Relaxed crystal structures

Ca2Pd8As (P4/mmm), relaxed in r2SCAN:
{"group": "P4/mmm", "cell": {"a": 4.055, "c": 11.306}, "sites": [["Pd", "2e", 0, 0.5, 0.5], ["Pd", "2g", 0, 0, 0.3166], ["Pd", "4i", 0, 0.5, 0.1286], ["Ca", "2h", 0.5, 0.5, 0.3179], ["As", "1a", 0, 0, 0]]}

Pd8Ag2As (P4/mmm), relaxed in r2SCAN:
{"group": "P4/mmm", "cell": {"a": 3.989, "c": 10.892}, "sites": [["Pd", "2e", 0, 0.5, 0.5], ["Pd", "2g", 0, 0, 0.3197], ["Pd", "4i", 0, 0.5, 0.1354], ["Ag", "2h", 0.5, 0.5, 0.3204], ["As", "1a", 0, 0, 0]]}

CaPd9As (P4mm), relaxed in r2SCAN:
{"group": "P4mm", "cell": {"a": 4.001, "c": 11.074}, "sites": [["As", "1a", 0, 0, 0], ["Pd", "2c", 0.5, 0, 0.1332], ["Ca", "1b", 0.5, 0.5, 0.3277], ["Pd", "1a", 0, 0, 0.3263], ["Pd", "2c", 0.5, 0, 0.517], ["Pd", "1a", 0, 0, 0.6904], ["Pd", "1b", 0.5, 0.5, 0.6889], ["Pd", "2c", 0.5, 0, 0.8678]]}

Pd8Ag2CAs (P4/mmm), relaxed in r2SCAN:
{"group": "P4/mmm", "cell": {"a": 4.079, "c": 10.953}, "sites": [["Pd", "2e", 0, 0.5, 0.5], ["Pd", "2g", 0, 0, 0.3133], ["Pd", "4i", 0, 0.5, 0.1323], ["Ag", "2h", 0.5, 0.5, 0.3125], ["As", "1a", 0, 0, 0], ["C", "1b", 0, 0, 0.5]]}

CaPd6Sn (P4/mmm), relaxed in r2SCAN:
{"group": "P4/mmm", "cell": {"a": 4.057, "c": 16.101}, "sites": [["Pd", "2f", 0, 0.5, 0], ["Sn", "2h", 0.5, 0.5, 0.1224], ["Pd", "2g", 0, 0, 0.1212], ["Pd", "4i", 0, 0.5, 0.2403], ["Ca", "2h", 0.5, 0.5, 0.3719], ["Pd", "2g", 0, 0, 0.3708], ["Pd", "2e", 0, 0.5, 0.5]]}

SrPd6Sn (P4/mmm), relaxed in r2SCAN:
{"group": "P4/mmm", "cell": {"a": 4.121, "c": 16.303}, "sites": [["Pd", "2f", 0, 0.5, 0], ["Sn", "2h", 0.5, 0.5, 0.1188], ["Pd", "2g", 0, 0, 0.1173], ["Pd", "4i", 0, 0.5, 0.2315], ["Sr", "2h", 0.5, 0.5, 0.3684], ["Pd", "2g", 0, 0, 0.3656], ["Pd", "2e", 0, 0.5, 0.5]]}

TcPd9As (Pmmm), relaxed in r2SCAN:
{"group": "Pmmm", "cell": {"a": 3.984, "b": 3.942, "c": 10.779}, "sites": [["As", "1a", 0, 0, 0], ["Pd", "2r", 0, 0.5, 0.1389], ["Pd", "2s", 0.5, 0, 0.1376], ["Pd", "2q", 0, 0, 0.3256], ["Pd", "2t", 0.5, 0.5, 0.3277], ["Tc", "1d", 0.5, 0, 0.5], ["Pd", "1g", 0, 0.5, 0.5]]}

TcPd9CAs (Pmmm), relaxed in r2SCAN:
{"group": "Pmmm", "cell": {"a": 4.08, "b": 4.007, "c": 10.894}, "sites": [["As", "1a", 0, 0, 0], ["Pd", "2r", 0, 0.5, 0.1355], ["Pd", "2s", 0.5, 0, 0.1333], ["Pd", "2q", 0, 0, 0.3102], ["Pd", "2t", 0.5, 0.5, 0.3205], ["Tc", "1d", 0.5, 0, 0.5], ["Pd", "1g", 0, 0.5, 0.5], ["C", "1c", 0, 0, 0.5]]}

TcPd9CAs (Pmm2), relaxed in r2SCAN:
{"group": "Pmm2", "cell": {"a": 4.127, "b": 4.094, "c": 10.527}, "sites": [["As", "1a", 0, 0, 0], ["Pd", "1b", 0, 0.5, 0.1368], ["Pd", "1c", 0.5, 0, 0.137], ["Pd", "1a", 0, 0, 0.3317], ["Pd", "1d", 0.5, 0.5, 0.3368], ["C", "1c", 0.5, 0, 0.3375], ["Tc", "1c", 0.5, 0, 0.52], ["Pd", "1b", 0, 0.5, 0.5144], ["Pd", "1a", 0, 0, 0.6807], ["Pd", "1d", 0.5, 0.5, 0.6799], ["Pd", "1b", 0, 0.5, 0.8643], ["Pd", "1c", 0.5, 0, 0.8681]]}

CaPd6Sn (P4/mmm), relaxed in r2SCAN:
{"group": "P4/mmm", "cell": {"a": 4.08, "c": 7.981}, "sites": [["Sn", "1c", 0.5, 0.5, 0], ["Pd", "1a", 0, 0, 0], ["Pd", "4i", 0, 0.5, 0.2368], ["Ca", "1d", 0.5, 0.5, 0.5], ["Pd", "1b", 0, 0, 0.5]]}

CaPd6Sn (P63/mmc), relaxed in r2SCAN:
{"group": "P6_3/mmc", "cell": {"a": 5.727, "c": 9.245}, "sites": [["Sn", "2a", 0, 0, 0], ["Ca", "2c", "1/3", "2/3", 0.25], ["Pd", "6g", 0.5, 0, 0], ["Pd", "6h", 0.832, 0.664, 0.25]]}

CaPd6Sn (Fm-3m), relaxed in r2SCAN:
{"group": "Fm-3m", "cell": {"a": 8.064}, "sites": [["Sn", "4a", 0, 0, 0], ["Ca", "4b", 0.5, 0.5, 0.5], ["Pd", "24d", 0, 0.25, 0.25]]}
